Relaxed structures from a DFT study of the ligand transfer F* + SiHCl(CH3)2 → Cl* + SiHF(CH3)2, which hands Cl to the added Zr atom (originally bonded to 6 F) on β-ZrF4(100) with one added ZrF4 unit

They can include metastable forms and reference structures, such as a clean host or a free molecule. Learned potentials proposed many of the starting structures, and made any amorphous part.

A slab (C2ClF132H7SiZr33), relaxed in r2SCAN+rVV10 with the first 54 atoms held:
176
Lattice="12.5928 0 0 3.1541 12.1914 0 0 0 32.5" pbc="T T F"
F 8.293 0.229 6.013
F 3.203 1.425 6
F 3.574 6.325 6.014
F 11.076 7.521 6
F 10.513 4.226 6.604
F 6.764 6.041 6.618
F 5.794 10.322 6.604
F 14.638 12.137 6.618
F 1.495 4.386 6.896
F 9.369 10.482 6.896
F 5.878 0.895 7.079
F 13.751 6.991 7.079
F 4.005 3.724 7.285
F 11.879 9.819 7.285
Zr 4.113 1.719 7.613
Zr 2.83 5.574 7.57
Zr 11.987 7.815 7.613
Zr 10.704 11.67 7.57
F 10.845 2.102 8.087
F 6.126 8.197 8.088
F 8.74 5.354 8.188
F 4.021 11.45 8.188
F 11.486 5.972 8.32
F 6.767 12.068 8.32
F 4.787 5.819 8.4
F 12.66 11.915 8.4
Zr 11.532 0.152 8.48
Zr 10.416 4.125 8.471
Zr 6.812 6.248 8.48
Zr 5.697 10.221 8.471
F 7.436 0.999 9.049
F 2.662 2.151 9
F 2.717 7.094 9.049
F 10.536 8.247 9.001
F 0.376 1.393 9.327
F 5.309 2.244 9.284
F 8.855 3.015 9.265
F 12.305 3.808 9.312
F 6.688 4.335 9.289
F 8.249 7.488 9.327
F 13.182 8.34 9.285
F 4.135 9.111 9.265
F 7.586 9.904 9.312
F 14.561 10.431 9.289
F 2.225 4.56 9.396
F 10.1 10.656 9.396
F 10.72 0.757 10.428
Zr 7.088 2.545 10.386
Zr 1.327 2.974 10.4
F 10.132 5.055 10.414
F 6.001 6.853 10.428
Zr 2.369 8.641 10.386
Zr 9.201 9.069 10.4
F 5.413 11.15 10.414
F 14.076 7.048 11.43
F 9.708 7.297 11.447
F 10.997 9.428 11.445
F 6.193 0.985 11.466
F 1.841 1.195 11.457
F 8.641 1.626 11.482
F 3.102 3.359 11.484
F 5.615 3.495 11.546
F 8.035 4.028 11.469
F 3.926 7.742 11.51
F 3.319 10.141 11.477
F 8.668 10.747 11.526
F 12.288 2.456 11.565
F 13.413 4.63 11.57
F 7.553 8.558 11.555
F 13.51 9.585 11.557
Zr 9.383 5.387 12.333
F 7.492 6.172 12.311
F 12.227 0.098 12.358
Zr 10.608 1.469 12.363
F 10.3 3.485 12.368
Zr 5.892 7.558 12.368
F 5.583 9.594 12.414
Zr 4.671 11.486 12.35
F 5.086 5.7 12.81
F 11.392 5.682 12.764
F 6.676 11.807 12.776
F 12.998 11.786 12.763
F 10.589 11.318 12.999
F 12.461 7.894 13.139
Zr 12.162 9.928 13.131
F 4.627 1.793 13.217
Zr 4.301 3.806 13.167
F 2.684 5.18 13.209
Zr 13.39 5.998 13.182
Zr 8.696 12.084 13.173
F 9.38 6.751 13.936
F 2.216 7.429 13.862
F 1.493 0.609 13.993
F 9.291 1.801 13.966
F 2.598 2.803 13.954
F 6.275 3.635 14.027
F 8.664 4.345 14.02
F 4.635 7.943 14.043
F 7.126 7.891 14.033
F 10.513 9.012 13.966
F 8.372 10.162 13.989
F 6.914 1.213 14.063
F 11.804 1.857 14.085
F 13.054 4.063 14.08
F 14.007 9.759 14.128
F 3.889 10.406 14.072
Zr 0.978 2.305 15.131
Zr 7.847 2.757 15.144
F 4.182 4.433 15.122
F 12.768 6.329 15.106
Zr 8.874 8.397 15.104
Zr 3.067 8.797 15.115
F 11.916 10.888 15.068
F 4.897 0.176 15.155
F 10.607 7.618 16.018
F 9.641 3.155 16.113
F 3.54 6.922 16.091
F 2.675 1.411 16.195
F 1.94 3.777 16.243
F 14.036 8.21 16.202
F 7.288 9.195 16.18
F 9.691 10.015 16.22
F 0.229 0.685 16.257
F 8.273 0.965 16.26
F 6.077 2.302 16.255
F 8.224 6.884 16.363
F 15.052 10.422 16.42
F 12.174 3.075 16.498
F 7.48 4.329 16.456
F 4.641 9.18 16.482
Zr 3.361 5.102 17.042
Zr 11.176 11.201 16.989
Zr 4.542 1.185 17.059
F 5.42 5.47 17.137
F 12.12 9.39 17.057
Zr 12.4 7.249 17.154
F 14.064 5.891 17.282
F 6.848 11.47 17.265
F 6.289 0.05 17.447
F 11.503 5.42 17.358
F 4.058 3.174 17.487
F 13.087 11.751 17.643
Zr 6.114 9.678 17.9
Zr 15.163 11.808 17.898
Zr 10.704 3.488 17.974
Zr 7.309 5.805 17.972
F 6.187 7.612 18
F 4.499 11.188 18.06
F 9.186 4.919 18.221
F 11.738 1.512 18.452
F 10.812 7.705 18.538
F 9.306 2.337 18.599
F 8.059 9.533 18.618
F 13.317 7.723 18.756
F 10.613 10.435 18.776
F 4.382 1.095 18.933
F 3.463 5.413 18.899
F 8.32 7.128 19.21
F 6.682 4.803 19.431
F 11.584 3.928 19.591
F 14.916 10.988 19.574
F 5.598 9.525 19.708
Zr 9.603 8.732 19.907
H 12.805 6.028 20.504
H 2.532 8.096 20.461
Cl 12.051 9.417 21.009
F 8.98 10.127 21.019
F 9.717 7.498 21.334
C 2.384 8.292 21.523
C 12.652 6.233 21.562
H 2.658 9.326 21.729
H 11.604 6.071 21.809
Si 13.233 7.923 22.009
H 13.252 5.512 22.125
H 3.058 7.64 22.086
H 12.966 8.245 23.429

A slab (C2ClF132H7SiZr33), relaxed in r2SCAN+rVV10 with the first 54 atoms held:
176
Lattice="12.5928 0 0 3.1541 12.1914 0 0 0 32.5" pbc="T T F"
F 8.293 0.229 6.013
F 3.203 1.425 6
F 3.574 6.325 6.014
F 11.076 7.521 6
F 10.513 4.226 6.604
F 6.764 6.041 6.618
F 5.794 10.322 6.604
F 14.638 12.137 6.618
F 1.495 4.386 6.896
F 9.369 10.482 6.896
F 5.878 0.895 7.079
F 13.751 6.991 7.079
F 4.005 3.724 7.285
F 11.879 9.819 7.285
Zr 4.113 1.719 7.613
Zr 2.83 5.574 7.57
Zr 11.987 7.815 7.613
Zr 10.704 11.67 7.57
F 10.845 2.102 8.087
F 6.126 8.197 8.088
F 8.74 5.354 8.188
F 4.021 11.45 8.188
F 11.486 5.972 8.32
F 6.767 12.068 8.32
F 4.787 5.819 8.4
F 12.66 11.915 8.4
Zr 11.532 0.152 8.48
Zr 10.416 4.125 8.471
Zr 6.812 6.248 8.48
Zr 5.697 10.221 8.471
F 7.436 0.999 9.049
F 2.662 2.151 9
F 2.717 7.094 9.049
F 10.536 8.247 9.001
F 0.376 1.393 9.327
F 5.309 2.244 9.284
F 8.855 3.015 9.265
F 12.305 3.808 9.312
F 6.688 4.335 9.289
F 8.249 7.488 9.327
F 13.182 8.34 9.285
F 4.135 9.111 9.265
F 7.586 9.904 9.312
F 14.561 10.431 9.289
F 2.225 4.56 9.396
F 10.1 10.656 9.396
F 10.72 0.757 10.428
Zr 7.088 2.545 10.386
Zr 1.327 2.974 10.4
F 10.132 5.055 10.414
F 6.001 6.853 10.428
Zr 2.369 8.641 10.386
Zr 9.201 9.069 10.4
F 5.413 11.15 10.414
F 14.053 7.055 11.429
F 11.022 9.45 11.412
F 6.179 0.979 11.452
F 1.843 1.196 11.453
F 8.636 1.621 11.485
F 3.106 3.364 11.479
F 8.039 4.026 11.47
F 9.712 7.304 11.461
F 3.923 7.739 11.51
F 3.322 10.14 11.472
F 8.679 10.737 11.538
F 12.29 2.451 11.568
F 5.62 3.492 11.551
F 13.412 4.631 11.561
F 7.553 8.556 11.553
F 13.516 9.575 11.574
Zr 9.385 5.386 12.337
F 7.495 6.169 12.308
Zr 4.67 11.485 12.346
F 12.225 0.092 12.351
Zr 10.606 1.463 12.364
F 10.304 3.481 12.363
Zr 5.895 7.559 12.368
F 5.587 9.592 12.409
F 5.084 5.702 12.801
F 11.39 5.688 12.764
F 6.676 11.815 12.765
F 12.995 11.78 12.778
F 10.591 11.341 13.019
Zr 12.148 9.923 13.134
F 4.614 1.797 13.218
Zr 4.299 3.811 13.165
F 2.683 5.185 13.205
Zr 13.39 5.997 13.177
F 12.443 7.896 13.197
Zr 8.692 12.091 13.17
F 2.217 7.444 13.83
F 10.403 9.016 13.81
F 2.593 2.814 13.939
F 1.496 0.613 13.979
F 6.901 1.262 14.01
F 9.291 1.796 13.971
F 6.262 3.661 14.037
F 13.035 4.036 14.04
F 8.674 4.321 14.014
F 9.371 6.714 13.974
F 4.644 7.935 14.042
F 7.145 7.88 14.032
F 8.327 10.199 14.01
F 11.798 1.837 14.085
F 14.007 9.767 14.125
F 3.897 10.396 14.06
Zr 0.979 2.318 15.107
Zr 7.832 2.752 15.131
F 4.163 4.429 15.123
F 12.858 6.268 15.113
Zr 8.892 8.418 15.089
Zr 3.055 8.788 15.097
F 11.876 10.773 15.101
F 4.94 0.202 15.174
F 10.768 7.738 15.867
F 3.507 6.915 16.076
F 7.278 9.193 16.143
F 0.268 0.691 16.232
F 8.184 0.923 16.21
F 2.695 1.428 16.166
F 9.602 3.091 16.156
F 1.91 3.801 16.239
F 13.999 8.229 16.213
F 9.703 10.041 16.201
F 6.082 2.328 16.281
F 7.5 4.391 16.395
F 15.121 10.397 16.386
F 12.155 3.059 16.476
F 8.365 6.955 16.466
F 4.649 9.145 16.458
Zr 3.35 5.101 17.045
Zr 11.181 11.198 17.043
Zr 4.54 1.185 17.061
F 5.42 5.459 17.113
Zr 12.386 7.248 17.174
F 11.493 5.403 17.272
F 12.179 9.46 17.256
F 6.837 11.469 17.255
F 13.197 11.849 17.256
F 14.076 5.925 17.352
F 6.289 0.066 17.531
F 4.042 3.167 17.482
Zr 15.168 11.822 17.828
Zr 7.307 5.797 17.948
Zr 6.096 9.663 17.869
Zr 10.715 3.507 17.964
F 6.202 7.583 17.966
F 4.482 11.181 18.074
F 9.201 4.944 18.199
F 10.632 7.65 18.335
F 11.722 1.515 18.442
F 7.996 9.453 18.569
F 9.309 2.398 18.689
F 10.366 10.259 18.727
F 4.32 1.093 18.938
F 3.514 5.374 18.899
F 13.099 7.647 18.88
H 11.869 12.082 19.128
F 6.72 4.684 19.347
F 8.244 7.05 19.371
F 14.698 10.977 19.453
F 11.616 3.955 19.563
F 5.557 9.486 19.667
Zr 9.558 8.63 19.86
H 6.036 0.007 20.492
H 6.76 1.621 20.585
Si 11.656 12.121 20.624
C 6.823 0.596 20.961
H 9.955 1.834 21.107
F 10.326 7.433 21.1
F 8.618 9.681 21.132
Cl 11.777 10.102 21.204
H 10.85 0.307 21.268
C 9.898 0.801 21.453
H 6.637 0.615 22.037
H 9.721 0.808 22.531

A slab (C2ClF132H7SiZr33), relaxed in r2SCAN+rVV10 with the first 54 atoms held:
176
Lattice="12.5928 0 0 3.1541 12.1914 0 0 0 32.5" pbc="T T F"
F 8.293 0.229 6.013
F 3.203 1.425 6
F 3.574 6.325 6.014
F 11.076 7.521 6
F 10.513 4.226 6.604
F 6.764 6.041 6.618
F 5.794 10.322 6.604
F 14.638 12.137 6.618
F 1.495 4.386 6.896
F 9.369 10.482 6.896
F 5.878 0.895 7.079
F 13.751 6.991 7.079
F 4.005 3.724 7.285
F 11.879 9.819 7.285
Zr 4.113 1.719 7.613
Zr 2.83 5.574 7.57
Zr 11.987 7.815 7.613
Zr 10.704 11.67 7.57
F 10.845 2.102 8.087
F 6.126 8.197 8.088
F 8.74 5.354 8.188
F 4.021 11.45 8.188
F 11.486 5.972 8.32
F 6.767 12.068 8.32
F 4.787 5.819 8.4
F 12.66 11.915 8.4
Zr 11.532 0.152 8.48
Zr 10.416 4.125 8.471
Zr 6.812 6.248 8.48
Zr 5.697 10.221 8.471
F 7.436 0.999 9.049
F 2.662 2.151 9
F 2.717 7.094 9.049
F 10.536 8.247 9.001
F 0.376 1.393 9.327
F 5.309 2.244 9.284
F 8.855 3.015 9.265
F 12.305 3.808 9.312
F 6.688 4.335 9.289
F 8.249 7.488 9.327
F 13.182 8.34 9.285
F 4.135 9.111 9.265
F 7.586 9.904 9.312
F 14.561 10.431 9.289
F 2.225 4.56 9.396
F 10.1 10.656 9.396
F 10.72 0.757 10.428
Zr 7.088 2.545 10.386
Zr 1.327 2.974 10.4
F 10.132 5.055 10.414
F 6.001 6.853 10.428
Zr 2.369 8.641 10.386
Zr 9.201 9.069 10.4
F 5.413 11.15 10.414
F 14.053 7.055 11.429
F 11.022 9.449 11.412
F 6.179 0.979 11.452
F 1.843 1.196 11.453
F 8.636 1.62 11.484
F 3.106 3.365 11.479
F 8.039 4.026 11.47
F 9.712 7.304 11.461
F 3.922 7.739 11.51
F 3.322 10.14 11.472
F 8.679 10.737 11.538
F 12.29 2.451 11.568
F 5.62 3.492 11.551
F 13.413 4.631 11.562
F 7.553 8.557 11.553
F 13.517 9.575 11.575
Zr 9.385 5.386 12.337
F 7.495 6.169 12.307
Zr 4.67 11.485 12.346
F 12.225 0.093 12.351
Zr 10.606 1.463 12.364
F 10.304 3.481 12.364
Zr 5.895 7.559 12.369
F 5.587 9.593 12.41
F 5.084 5.702 12.802
F 11.39 5.688 12.764
F 6.676 11.815 12.765
F 12.996 11.78 12.779
F 10.592 11.342 13.016
Zr 12.147 9.923 13.134
F 4.614 1.796 13.218
Zr 4.299 3.811 13.165
F 2.683 5.186 13.207
Zr 13.39 5.997 13.177
F 12.442 7.895 13.197
Zr 8.692 12.091 13.17
F 2.217 7.446 13.829
F 10.403 9.017 13.812
F 2.591 2.814 13.938
F 1.496 0.613 13.979
F 6.901 1.261 14.012
F 9.29 1.796 13.971
F 6.262 3.66 14.036
F 13.034 4.037 14.04
F 8.672 4.322 14.014
F 9.371 6.715 13.974
F 4.644 7.935 14.042
F 7.146 7.88 14.031
F 8.328 10.199 14.01
F 11.797 1.837 14.085
F 14.004 9.767 14.128
F 3.895 10.396 14.06
Zr 0.978 2.318 15.107
Zr 7.832 2.752 15.131
F 4.163 4.426 15.124
F 12.859 6.269 15.113
Zr 8.892 8.418 15.09
Zr 3.055 8.787 15.098
F 11.873 10.777 15.101
F 4.94 0.202 15.173
F 10.768 7.736 15.866
F 3.507 6.912 16.073
F 7.276 9.192 16.142
F 0.269 0.691 16.233
F 8.185 0.925 16.213
F 2.696 1.429 16.164
F 9.603 3.094 16.153
F 1.91 3.801 16.239
F 14.001 8.228 16.215
F 9.702 10.039 16.204
F 6.082 2.327 16.282
F 7.499 4.391 16.396
F 15.121 10.397 16.386
F 12.156 3.059 16.475
F 8.365 6.956 16.467
F 4.648 9.142 16.459
Zr 3.35 5.1 17.046
Zr 11.181 11.198 17.044
Zr 4.54 1.184 17.06
F 5.42 5.459 17.115
Zr 12.386 7.248 17.173
F 11.493 5.402 17.272
F 12.179 9.459 17.253
F 6.836 11.468 17.25
F 13.198 11.847 17.258
F 14.076 5.924 17.354
F 6.288 0.064 17.53
F 4.042 3.166 17.483
Zr 15.169 11.822 17.829
Zr 7.307 5.796 17.949
Zr 6.097 9.663 17.868
Zr 10.714 3.507 17.963
F 6.203 7.584 17.968
F 4.482 11.18 18.073
F 9.2 4.945 18.199
F 10.633 7.649 18.335
F 11.721 1.515 18.441
F 7.999 9.456 18.566
F 9.306 2.398 18.681
F 10.369 10.258 18.728
F 4.313 1.089 18.936
F 3.513 5.373 18.9
F 13.099 7.648 18.879
H 11.861 12.089 19.124
F 6.723 4.685 19.351
F 8.245 7.05 19.374
F 14.7 10.983 19.458
F 11.608 3.954 19.566
F 5.563 9.492 19.668
Zr 9.558 8.631 19.86
H 6.025 0.006 20.487
H 6.742 1.624 20.58
Si 11.646 12.132 20.62
C 6.809 0.599 20.956
H 9.917 1.863 21.112
F 10.332 7.441 21.102
F 8.615 9.681 21.13
H 10.84 0.35 21.247
Cl 11.778 10.117 21.209
C 9.881 0.825 21.447
H 6.623 0.617 22.032
H 9.713 0.816 22.526

A slab (ClF131Zr33), relaxed in r2SCAN+rVV10 with the first 54 atoms held:
165
Lattice="12.5928 0 0 3.1541 12.1914 0 0 0 32.5" pbc="T T F"
F 8.293 0.229 6.013
F 3.203 1.425 6
F 3.574 6.325 6.014
F 11.076 7.521 6
F 10.513 4.226 6.604
F 6.764 6.041 6.618
F 5.794 10.322 6.604
F 14.638 12.137 6.618
F 1.495 4.386 6.896
F 9.369 10.482 6.896
F 5.878 0.895 7.079
F 13.751 6.991 7.079
F 4.005 3.724 7.285
F 11.879 9.819 7.285
Zr 4.113 1.719 7.613
Zr 2.83 5.574 7.57
Zr 11.987 7.815 7.613
Zr 10.704 11.67 7.57
F 10.845 2.102 8.087
F 6.126 8.197 8.088
F 8.74 5.354 8.188
F 4.021 11.45 8.188
F 11.486 5.972 8.32
F 6.767 12.068 8.32
F 4.787 5.819 8.4
F 12.66 11.915 8.4
Zr 11.532 0.152 8.48
Zr 10.416 4.125 8.471
Zr 6.812 6.248 8.48
Zr 5.697 10.221 8.471
F 7.436 0.999 9.049
F 2.662 2.151 9
F 2.717 7.094 9.049
F 10.536 8.247 9.001
F 0.376 1.393 9.327
F 5.309 2.244 9.284
F 8.855 3.015 9.265
F 12.305 3.808 9.312
F 6.688 4.335 9.289
F 8.249 7.488 9.327
F 13.182 8.34 9.285
F 4.135 9.111 9.265
F 7.586 9.904 9.312
F 14.561 10.431 9.289
F 2.225 4.56 9.396
F 10.1 10.656 9.396
F 10.72 0.757 10.428
Zr 7.088 2.545 10.386
Zr 1.327 2.974 10.4
F 10.132 5.055 10.414
F 6.001 6.853 10.428
Zr 2.369 8.641 10.386
Zr 9.201 9.069 10.4
F 5.413 11.15 10.414
F 14.055 7.054 11.425
F 11.027 9.436 11.402
F 6.184 0.983 11.456
F 1.845 1.197 11.456
F 8.639 1.62 11.486
F 3.101 3.367 11.49
F 8.04 4.022 11.468
F 9.712 7.303 11.456
F 3.922 7.736 11.509
F 3.324 10.138 11.475
F 8.675 10.733 11.54
F 12.29 2.455 11.566
F 5.62 3.497 11.556
F 13.412 4.635 11.559
F 7.548 8.557 11.551
F 13.52 9.577 11.575
F 12.232 0.097 12.346
Zr 9.381 5.384 12.332
F 7.49 6.166 12.292
Zr 10.609 1.465 12.366
F 10.303 3.481 12.366
Zr 5.89 7.558 12.368
F 5.586 9.598 12.421
Zr 4.673 11.487 12.351
F 5.089 5.702 12.821
F 11.388 5.683 12.775
F 6.681 11.817 12.768
F 13.009 11.78 12.781
F 10.6 11.348 12.967
Zr 12.144 9.925 13.117
F 4.628 1.797 13.213
Zr 4.301 3.809 13.176
F 2.686 5.187 13.216
Zr 13.393 5.995 13.173
F 12.437 7.892 13.186
Zr 8.7 12.094 13.173
F 2.215 7.461 13.823
F 10.412 9.037 13.824
F 9.351 6.72 13.948
F 1.498 0.607 13.994
F 9.294 1.799 13.974
F 2.604 2.804 13.958
F 13.047 4.031 14.043
F 8.662 4.327 14.012
F 7.141 7.875 14.019
F 4.638 7.953 14.046
F 8.349 10.21 14.025
F 6.919 1.228 14.06
F 11.802 1.834 14.089
F 6.269 3.633 14.052
F 3.868 10.405 14.068
F 13.968 9.765 14.155
Zr 0.978 2.31 15.131
F 4.181 4.424 15.132
F 12.877 6.266 15.111
Zr 8.885 8.403 15.083
Zr 3.045 8.797 15.108
F 11.844 10.852 15.072
F 4.926 0.218 15.167
Zr 7.853 2.757 15.151
F 10.751 7.659 15.794
F 9.627 3.143 16.132
F 3.517 6.9 16.054
F 7.237 9.19 16.1
F 2.688 1.436 16.196
F 1.92 3.805 16.241
F 14.038 8.205 16.234
F 0.245 0.689 16.262
F 8.273 0.926 16.253
F 6.129 2.303 16.319
F 9.699 9.965 16.256
F 7.5 4.389 16.429
F 15.035 10.437 16.413
F 12.165 3.068 16.49
F 8.35 6.964 16.469
F 4.603 9.149 16.492
Zr 11.181 11.182 17.008
Zr 4.551 1.195 17.065
Zr 3.353 5.109 17.051
F 5.43 5.489 17.13
Zr 12.37 7.233 17.127
F 12.146 9.409 17.084
F 6.842 11.487 17.218
F 11.459 5.408 17.264
F 14.071 5.919 17.36
F 6.299 0.002 17.491
F 4.063 3.176 17.48
F 13.073 11.761 17.668
Zr 6.114 9.694 17.844
Zr 15.162 11.813 17.898
Zr 10.711 3.501 17.984
Zr 7.311 5.811 17.977
F 6.233 7.619 18.001
F 4.499 11.187 18.032
F 9.186 4.95 18.245
F 10.578 7.723 18.225
F 8.086 9.526 18.444
F 11.723 1.521 18.451
F 9.301 2.372 18.624
F 13.047 7.681 18.832
F 4.383 1.076 18.934
F 3.515 5.385 18.902
F 10.658 10.354 18.874
F 6.693 4.783 19.414
F 8.286 7.114 19.4
F 11.623 3.99 19.559
F 14.93 10.981 19.562
F 5.713 9.585 19.678
Zr 9.575 8.709 19.769
F 8.742 9.877 20.994
Cl 10.904 7.639 21.357
